Relaxed crystal structures

MnGa3As4 (I-42m), relaxed in PBE:
{"group": "I-42m", "cell": {"a": 5.703, "c": 11.603}, "sites": [["Mn", "2a", 0, 0, 0], ["Ga", "2b", 0, 0, 0.5], ["Ga", "4d", 0, 0.5, 0.25], ["As", "8i", 0.2468, 0.2468, 0.1242]]}

MnGa4N5 (I-4), relaxed in PBE:
{"group": "I-4", "cell": {"a": 7.291, "c": 4.442}, "sites": [["Mn", "2a", 0, 0, 0], ["Ga", "8g", 0.201, 0.4019, 0.0007], ["N", "2c", 0, 0.5, 0.25], ["N", "8g", 0.2015, 0.8981, 0.2458]]}

MnCo4Ga3 (Im-3m), relaxed in PBE:
{"group": "Im-3m", "cell": {"a": 5.745}, "sites": [["Mn", "2a", 0, 0, 0], ["Ga", "6b", 0, 0.5, 0.5], ["Co", "8c", 0.25, 0.25, 0.25]]}

MnCo3NiGa3 (R-3m), relaxed in PBE:
{"group": "R-3m", "cell": {"a": 8.174, "c": 4.992}, "sites": [["Mn", "3a", 0, 0, 0], ["Ni", "3b", 0, 0, 0.5], ["Co", "9d", 0.5, 0, 0.5], ["Ga", "9e", 0.5, 0, 0]]}

MnRh4Ga3 (Im-3m), relaxed in PBE:
{"group": "Im-3m", "cell": {"a": 6.064}, "sites": [["Mn", "2a", 0, 0, 0], ["Ga", "6b", 0, 0.5, 0.5], ["Rh", "8c", 0.25, 0.25, 0.25]]}

MnNiRh3Ga3 (R-3m), relaxed in PBE:
{"group": "R-3m", "cell": {"a": 8.534, "c": 5.183}, "sites": [["Mn", "3a", 0, 0, 0], ["Ni", "3b", 0, 0, 0.5], ["Rh", "9d", 0.5, 0, 0.5], ["Ga", "9e", 0.5, 0, 0]]}
